Relaxed structures from a DFT study of Hf(NEtMe)4 adsorbed on a free monolayer of MoS2, with one top S in 16 missing

They can include metastable forms and reference structures, such as a clean host or a free molecule. Learned potentials proposed many of the starting structures, and made any amorphous part.

A slab (C12H32HfMo16N4S31), relaxed in r2SCAN+rVV10 with the first atom held:
96
Lattice="12.6927 0 0 -6.3464 10.9922 0 0 0 27" pbc="T T F"
S 1.587 0.916 5.052
S 4.765 6.423 5.047
S 7.896 6.42 5.048
S 6.33 9.176 4.999
S 4.745 0.929 5.106
S 7.911 0.931 5.102
S 11.075 0.913 5.052
S -0.014 3.675 5.076
S 3.165 3.67 5.09
S 6.33 3.668 5.096
S 9.496 3.669 5.087
S -1.604 6.428 5.076
S 1.571 6.427 5.078
S -3.194 9.195 5.052
S -0.019 9.185 5.093
S 3.162 9.195 5.052
Mo -0.018 1.815 6.609
Mo 3.151 1.835 6.648
Mo 9.509 1.834 6.644
Mo -1.607 4.591 6.63
Mo 1.575 4.591 6.635
Mo 4.753 4.605 6.637
Mo 7.911 4.6 6.638
Mo -0.016 7.347 6.636
Mo -3.216 7.356 6.608
Mo 3.183 7.357 6.608
Mo 6.332 7.397 6.564
Mo -4.822 10.06 6.565
Mo -1.616 10.089 6.65
Mo 1.581 10.09 6.644
Mo 4.79 10.063 6.567
Mo 6.329 1.844 6.662
S 1.524 0.853 8.161
S 4.731 0.923 8.215
S 7.928 0.923 8.21
S 11.134 0.856 8.163
S -0.018 3.657 8.172
S 3.162 3.687 8.193
S 6.33 3.692 8.206
S 9.507 3.68 8.196
S -1.622 6.435 8.173
S 1.59 6.437 8.177
S 4.785 6.5 8.159
S 7.877 6.492 8.153
S -3.28 9.168 8.166
S -0.014 9.169 8.2
S 3.239 9.17 8.162
H 6.466 8.115 9.997
H -5.638 9.781 9.983
H 5.339 9.469 10.206
H 1.683 2.7 10.356
H -1.698 8.492 10.536
C 6.342 9.102 10.471
H -0.461 1.909 10.693
H -3.988 7.47 10.775
H 3.077 1.839 10.978
H -2.706 6.318 11.165
H -1.271 10.972 11.236
C 2.106 2.256 11.272
C -3.183 7.248 11.479
H 3.933 8.168 11.462
C -2.175 8.379 11.526
N 1.239 1.185 11.72
C -0.161 1.566 11.697
H 2.976 4.144 11.88
N 6.581 9.048 11.897
N -2.77 9.628 11.942
H 11.894 0.713 11.951
H 6.044 7.043 12.174
H -1.357 8.117 12.218
C -1.78 10.667 12.163
C 2.325 3.37 12.294
H -0.4 2.377 12.4
Hf -4.617 10.309 12.442
H -3.637 7.089 12.462
C 4.29 8.247 12.491
H 4.099 0.58 12.582
H 1.383 3.843 12.575
C 5.8 8.039 12.583
H 4.014 9.233 12.873
H -1.011 10.349 12.882
H 3.766 7.49 13.08
H 2.788 2.974 13.201
H 6.105 8.035 13.633
H -0.019 0.544 14.416
N -4.648 10.326 14.471
H -2.808 9.428 14.807
C 0.638 0.06 15.146
H 8.175 7.732 15.441
C -3.687 9.73 15.384
H 1.04 0.851 15.797
H 6.351 10.402 15.764
C -4.22 8.515 16.142
H -3.347 10.487 16.11
H -3.453 8.11 16.805
H 7.606 8.77 16.754

A slab (C12H32HfMo16N4S31), relaxed in r2SCAN+rVV10 with the first atom held:
96
Lattice="12.6927 0 0 -6.3464 10.9922 0 0 0 27" pbc="T T F"
S 1.587 0.916 5.052
S 6.329 9.176 5.006
S 4.748 0.934 5.103
S 7.912 0.934 5.104
S 11.072 0.915 5.052
S -0.015 3.679 5.079
S 3.168 3.68 5.096
S 6.33 3.679 5.108
S 9.49 3.676 5.095
S -1.606 6.43 5.08
S 1.571 6.429 5.083
S 4.766 6.425 5.061
S 7.892 6.425 5.061
S -3.197 9.198 5.056
S -0.02 9.186 5.095
S 3.159 9.196 5.055
Mo -0.017 1.817 6.607
Mo 3.154 1.841 6.644
Mo 9.507 1.838 6.647
Mo -1.608 4.591 6.635
Mo 1.574 4.593 6.639
Mo -0.018 7.349 6.639
Mo -3.216 7.361 6.613
Mo 3.182 7.36 6.615
Mo 6.326 7.403 6.578
Mo -4.822 10.066 6.572
Mo -1.617 10.093 6.649
Mo 1.579 10.093 6.647
Mo 4.787 10.062 6.569
Mo 6.33 1.847 6.663
Mo 4.751 4.608 6.653
Mo 7.91 4.607 6.652
S 1.529 0.869 8.158
S 4.732 0.927 8.212
S 7.927 0.925 8.213
S 11.135 0.861 8.159
S -0.018 3.655 8.177
S 3.153 3.682 8.204
S 6.331 3.688 8.214
S 9.508 3.681 8.203
S -1.623 6.434 8.174
S 1.587 6.439 8.18
S 4.78 6.507 8.175
S 7.879 6.507 8.169
S -3.277 9.175 8.17
S -0.02 9.172 8.204
S 3.235 9.174 8.166
H 6.659 9.899 9.635
H 5.28 8.947 10.219
H 6.921 8.35 10.436
C 6.305 9.264 10.463
H -1.989 10.01 10.513
H 6.803 5.541 10.691
H -1.961 7.668 10.702
H 3.897 10.665 10.797
H 2.296 0.346 10.951
H -0.238 0.865 10.989
H 5.243 4.827 11.132
H 3.746 1.282 11.333
C 6.19 5.203 11.53
C 3.155 0.411 11.623
C -2.348 10.143 11.551
C 10.573 0.13 11.733
N 6.418 9.928 11.743
C 12.095 0.216 11.808
H 10.131 1.127 11.784
C -2.238 7.772 11.764
H 6.704 4.367 12.008
H 5.355 7.126 11.997
N -3.053 8.951 11.976
H -2.773 6.864 12.052
H -1.433 10.271 12.157
H -1.298 7.815 12.335
C 5.947 6.355 12.501
H 2.777 0.59 12.636
H 3.831 10.523 12.557
H -0.305 0.705 12.743
Hf -4.91 8.901 12.847
N 7.16 6.968 13.013
H 5.331 5.994 13.342
H 8.341 5.242 13.442
C 7.894 6.117 13.932
H 8.715 6.676 14.397
H 5.296 9.802 14.414
H -2.63 10.229 14.421
H 7.249 5.75 14.745
N -4.66 9.745 14.697
H 5.758 8.19 14.981
C -3.407 10.291 15.185
C 5.677 9.241 15.273
H 2.834 0.354 15.481
C 7.017 9.789 15.734
H 4.936 9.312 16.07
H -3.047 9.744 16.07
H -5.808 10.829 16.075
H 7.356 9.225 16.619

A slab (C12H32HfMo16N4S31), relaxed in r2SCAN+rVV10 with the first atom held:
96
Lattice="12.6927 0 0 -6.3464 10.9922 0 0 0 27" pbc="T T F"
S 1.587 0.916 5.052
S 6.328 9.175 5.002
S 4.748 0.934 5.101
S 7.914 0.935 5.103
S 11.074 0.916 5.054
S -0.016 3.677 5.081
S 3.168 3.677 5.095
S 6.33 3.677 5.106
S 9.493 3.674 5.097
S -1.605 6.426 5.08
S 1.571 6.427 5.08
S 4.767 6.423 5.058
S 7.893 6.422 5.059
S -3.197 9.195 5.052
S -0.02 9.185 5.091
S 3.158 9.196 5.051
Mo -0.015 1.815 6.61
Mo 3.154 1.838 6.645
Mo 9.509 1.836 6.649
Mo -1.607 4.592 6.639
Mo 1.574 4.593 6.638
Mo -0.017 7.348 6.636
Mo -3.215 7.358 6.612
Mo 3.181 7.36 6.61
Mo 6.328 7.403 6.575
Mo -4.823 10.063 6.567
Mo -1.617 10.092 6.645
Mo 1.578 10.092 6.644
Mo 4.785 10.061 6.565
Mo 6.33 1.846 6.661
Mo 4.751 4.607 6.652
Mo 7.91 4.604 6.651
S 1.53 0.862 8.162
S 4.733 0.925 8.211
S 7.927 0.923 8.212
S 11.139 0.854 8.162
S -0.016 3.654 8.179
S 3.153 3.681 8.202
S 6.33 3.686 8.212
S 9.508 3.68 8.205
S -1.62 6.438 8.176
S 1.589 6.439 8.178
S 4.779 6.509 8.168
S 7.878 6.502 8.17
S -3.277 9.173 8.159
S -0.019 9.172 8.201
S 3.233 9.173 8.162
H 6.813 9.642 9.685
H 5.229 8.974 10.125
H 6.694 8.042 10.417
H -2.196 8.356 10.535
C 6.275 9.06 10.452
H 6.185 5.267 10.75
H -2.993 6.108 10.806
H 4.047 10.745 10.848
H 4.479 4.807 10.871
H -3.709 10.293 10.974
H 0.069 0.61 11.054
H -2.02 10.716 11.28
C 5.377 5.036 11.45
C -2.459 8.625 11.575
C -2.85 10.092 11.619
C 10.786 0.154 11.785
H 10.496 1.206 11.838
H 4.795 7.075 11.79
N 6.423 9.635 11.771
C 12.305 0.011 11.861
C -3.117 6.349 11.874
H 5.657 4.133 11.998
N -3.494 7.737 12.061
H -1.532 8.47 12.155
H 8.814 5.68 12.276
H -2.16 6.12 12.367
C 5.139 6.22 12.382
H -3.11 10.412 12.634
H 3.96 10.61 12.607
H -0.028 0.436 12.804
Hf 7.433 8.309 12.941
H 4.319 5.978 13.079
N 6.318 6.618 13.13
H 6.988 4.701 13.788
C 6.678 5.679 14.177
H -2.685 8.914 14.504
H 5.34 9.958 14.486
H 7.514 6.069 14.768
N -4.766 9.061 14.78
H 5.84 5.507 14.87
H 5.29 8.275 15.034
C -3.407 9.213 15.266
C 5.528 9.298 15.337
H -3.192 10.254 15.55
C 6.968 9.413 15.811
H 4.837 9.582 16.132
H -3.226 8.593 16.157
H -5.537 10.444 16.154
H 7.113 8.772 16.696

A slab (C12H32HfMo16N4S31), relaxed in r2SCAN+rVV10 with the first atom held:
96
Lattice="12.6927 0 0 -6.3464 10.9922 0 0 0 27" pbc="T T F"
S 1.587 0.916 5.052
S 6.328 9.176 5.004
S 4.75 0.935 5.104
S 7.913 0.937 5.106
S 11.074 0.917 5.056
S -0.015 3.678 5.083
S 3.169 3.678 5.097
S 6.331 3.678 5.11
S 9.494 3.675 5.099
S -1.604 6.427 5.082
S 1.572 6.428 5.083
S 4.768 6.424 5.061
S 7.894 6.423 5.061
S -3.195 9.195 5.054
S -0.019 9.186 5.094
S 3.158 9.197 5.054
Mo -0.014 1.816 6.611
Mo 3.154 1.838 6.646
Mo -1.606 4.592 6.64
Mo 1.575 4.593 6.64
Mo -0.016 7.349 6.638
Mo -3.214 7.358 6.614
Mo 3.182 7.361 6.613
Mo 6.329 7.404 6.577
Mo -4.822 10.064 6.568
Mo -1.616 10.093 6.648
Mo 1.578 10.093 6.646
Mo 4.786 10.062 6.568
Mo 6.331 1.848 6.666
Mo 9.51 1.837 6.651
Mo 4.752 4.608 6.654
Mo 7.911 4.606 6.654
S 1.531 0.862 8.163
S 4.732 0.925 8.214
S 7.928 0.924 8.215
S 11.14 0.855 8.164
S -0.015 3.655 8.181
S 3.154 3.681 8.203
S 6.332 3.691 8.216
S 9.509 3.681 8.207
S -1.619 6.438 8.177
S 1.59 6.439 8.181
S 4.781 6.51 8.17
S 7.879 6.503 8.172
S -3.277 9.174 8.161
S -0.019 9.172 8.204
S 3.232 9.175 8.165
H 6.828 9.659 9.709
H 5.211 9.039 10.096
H 6.63 8.036 10.372
C 6.253 9.069 10.443
H -2.251 8.231 10.527
H 5.555 5.034 10.77
H -3.061 5.982 10.752
H 4.08 10.814 10.88
H 3.802 4.98 11.017
H -3.729 10.184 11.008
H 0.125 0.587 11.162
H -2.035 10.565 11.338
C 4.767 5.035 11.527
C -2.516 8.476 11.572
C -2.879 9.949 11.654
C 10.815 0.165 11.84
C -3.207 6.204 11.822
H 4.611 7.166 11.753
N 6.399 9.581 11.787
H 10.559 1.222 11.938
C 5.981 10.959 11.933
N -3.569 7.593 12.027
H 4.874 4.13 12.128
H 8.703 5.537 12.189
H -1.596 8.289 12.153
H -2.267 5.949 12.333
C 4.85 6.299 12.377
H 3.957 10.6 12.628
H -3.141 10.245 12.676
H -0.009 0.333 12.901
Hf 7.348 8.16 12.89
N 6.146 6.521 12.991
H 4.069 6.255 13.157
H 6.707 4.53 13.518
C 6.505 5.51 13.969
H 7.412 5.806 14.509
H -2.797 8.697 14.515
H 5.218 9.682 14.462
H 5.71 5.373 14.72
N -4.881 8.833 14.768
H 5.175 8.003 15.017
C -3.529 8.965 15.278
C 5.405 9.028 15.319
H -3.319 9.994 15.607
C 6.841 9.154 15.799
H -3.36 8.31 16.146
H 4.708 9.311 16.108
H -5.678 10.181 16.16
H 6.991 8.5 16.674

The free adsorbate (C12H32HfN4), relaxed in r2SCAN+rVV10:
49
C12H32HfN4
Hf 0.12 0.144 -0.17
C -3 -2.348 0.424
C -1.59 -2.399 -0.159
N -1.207 -1.213 -0.904
C -1.865 -1.101 -2.189
H -3.098 -1.488 1.089
H -3.754 -2.262 -0.359
H -3.218 -3.254 0.995
H -1.492 -3.288 -0.803
H -0.877 -2.542 0.663
H -1.504 -0.219 -2.723
H -1.66 -1.979 -2.82
H -2.957 -1.007 -2.107
C -0.522 -1.524 3.563
C 0.497 -0.786 2.697
N -0.067 0.264 1.866
C -0.581 1.382 2.629
H -1.317 -1.948 2.947
H -0.982 -0.856 4.292
H -0.042 -2.335 4.116
H 1.284 -0.37 3.349
H 1.002 -1.512 2.044
H -1.464 1.123 3.228
H -0.87 2.196 1.961
H 0.177 1.778 3.323
C 1.774 -2.393 -2.059
C 2.719 -1.442 -1.351
N 2.028 -0.402 -0.621
C 2.96 0.505 0.029
H 1.144 -1.858 -2.772
H 1.115 -2.895 -1.348
H 2.338 -3.154 -2.601
H 3.369 -2.012 -0.665
H 3.397 -0.985 -2.09
H 2.425 1.284 0.59
H 3.607 1.019 -0.698
H 3.612 -0.014 0.747
C 0.938 4.158 -0.977
C 0.624 2.867 -1.729
N -0.241 1.956 -1.005
C -1.612 2.413 -0.875
H 1.62 4.784 -1.556
H 1.407 3.934 -0.017
H 0.036 4.742 -0.785
H 1.56 2.344 -1.949
H 0.171 3.117 -2.702
H -2.065 2.621 -1.856
H -1.712 3.318 -0.263
H -2.227 1.639 -0.397
